Relaxed surfaces of CaSiO3 (P-1)

Miller indices refer to the conventional cell with roughly a = 6.7 Å, b = 6.7 Å, c = 9.3 Å, alpha = 69.6°, beta = 83.5°, gamma = 76.2°. A slab's termination, or an adsorbate's site, needn't be the most stable one. Unless it was free, the lattice is the bulk crystal's, which may come from another functional.

A (001) slab (12 Ca, 36 O and 12 Si atoms), relaxed in r2SCAN+rVV10:
60
Lattice="6.6156 0 0 1.5904 6.4651 0 0 0 30.7113" pbc="T T F"
O 2.114 1.197 7.642
O 7.326 3.525 7.577
O 5.605 5.723 7.564
Ca 5.046 3.517 8.02
Ca 7.747 5.639 8.223
Si 1.045 2.207 8.39
Si 4.424 6.38 8.392
O 6.265 1.433 8.685
O 3.339 5.215 8.708
O 3.398 0.554 9.83
O 1.783 2.586 9.843
O 5.266 3.679 10.225
O 7.409 5.366 10.524
Si 2.454 1.454 10.874
Ca 5.672 1.319 11.004
Ca 3.062 4.624 11.018
Si 6.263 4.469 11.184
O 1.313 0.55 11.538
O 3.45 2.239 11.841
O 6.897 3.341 12.239
O 5.297 5.38 12.207
O 5.42 0.719 13.245
O 2.447 4.495 13.304
Si 5.919 6.06 13.581
Si 1.066 3.744 13.652
Ca 0.983 0.261 13.913
Ca 3.803 2.555 14.072
O 6.618 4.787 14.392
O 1.361 2.455 14.543
O 3.227 0.22 14.558
O 0.254 0.04 16.168
O 5.004 2.275 16.153
O 3.204 4.173 16.32
Ca 6.019 6.406 16.639
Ca 0.632 2.234 16.799
Si 3.903 2.9 17.13
Si 2.14 5.217 17.059
O 7.374 4.466 17.408
O 2.811 1.776 17.466
O 4.525 3.58 18.504
O 2.925 5.619 18.472
O 4.781 0.256 18.871
O 6.918 1.945 19.174
Si 3.559 4.492 19.527
Ca 2.559 1.177 19.707
Ca 6.76 4.336 19.694
Si 5.777 1.041 19.838
O 2.412 3.595 20.187
O 4.555 5.281 20.487
O 4.834 1.941 20.882
O 8.039 6.374 20.869
O 1.966 1.062 22.026
O 6.483 3.745 22.003
Si 0.571 0.288 22.321
Si 5.398 2.581 22.319
Ca 2.075 3.321 22.489
Ca 4.776 5.444 22.691
O 6.117 1.299 23.07
O 4.217 3.237 23.147
O 2.495 5.435 23.134

A (001) slab (18 Ca, 54 O and 18 Si atoms), relaxed in r2SCAN+rVV10 with the first 36 atoms held:
90
Lattice="6.6156 0 0 1.5904 6.4651 0 0 0 39.3661" pbc="T T F"
O 6.593 4.786 14.387
O 3.225 0.234 14.547
O 1.349 2.463 14.539
O 0.267 0.032 16.173
O 5.006 2.261 16.165
O 3.228 4.174 16.324
Ca 6.026 6.388 16.617
Ca 0.631 2.226 16.791
Si 3.908 2.894 17.143
Si 2.151 5.206 17.062
O 7.383 4.448 17.389
O 2.802 1.779 17.466
O 4.528 3.572 18.517
O 2.915 5.602 18.489
O 4.757 0.218 18.848
O 6.891 1.911 19.168
Si 3.556 4.474 19.551
Ca 2.527 1.161 19.693
Ca 6.772 4.321 19.673
Si 5.744 1.008 19.815
O 2.409 3.57 20.198
O 4.543 5.263 20.519
O 4.772 1.91 20.849
O 7.975 6.345 20.877
O 6.497 3.703 21.9
O 1.916 1.034 21.977
Si 5.391 2.588 22.224
Si 0.533 0.276 22.304
Ca 2.053 3.256 22.575
Ca 4.864 5.559 22.749
O 6.071 1.308 23.042
O 4.294 3.221 23.201
O 2.417 5.45 23.193
O 1.335 3.018 24.827
O 6.075 5.248 24.82
O 2.707 0.696 24.979
O 2.113 1.206 7.641
O 7.325 3.535 7.577
O 5.604 5.733 7.563
Ca 5.044 3.526 8.017
Ca 7.747 5.65 8.218
Si 1.044 2.216 8.39
Si 4.423 6.389 8.392
O 6.264 1.442 8.683
O 3.337 5.225 8.706
O 3.398 0.565 9.828
O 1.782 2.595 9.843
O 5.259 3.684 10.22
O 7.404 5.371 10.515
Si 2.451 1.461 10.874
Ca 5.669 1.325 11.003
Ca 3.054 4.63 11.016
Si 6.257 4.476 11.176
O 1.308 0.555 11.532
O 3.444 2.245 11.847
O 6.891 3.35 12.233
O 5.291 5.391 12.196
O 5.424 0.718 13.241
O 2.435 4.505 13.306
Si 1.053 3.752 13.65
Si 5.913 6.067 13.571
Ca 0.982 0.267 13.911
Ca 3.793 2.564 14.082
Ca 5.506 2.918 25.284
Ca 1.702 5.215 25.455
Si 1.631 1.73 25.716
Si 4.978 5.88 25.795
O 0.25 0.977 26.06
O 3.876 4.764 26.125
O 2.409 2.132 27.133
O 4.009 0.091 27.17
O 5.856 3.237 27.519
O 1.376 4.927 27.834
Si 3.043 1.006 28.19
Ca 6.246 0.852 28.35
Ca 3.631 4.157 28.364
Si 6.848 4.021 28.492
O 1.896 0.111 28.851
O 4.041 1.798 29.146
O 0.902 2.887 29.523
O 5.902 4.917 29.538
O 5.962 0.257 30.66
O 3.036 4.04 30.683
Si 1.64 3.265 30.976
Si 6.467 5.558 30.974
Ca 3.143 6.297 31.149
Ca 4.256 1.956 31.349
O 7.187 4.276 31.725
O 1.974 1.947 31.789
O 5.287 6.214 31.803
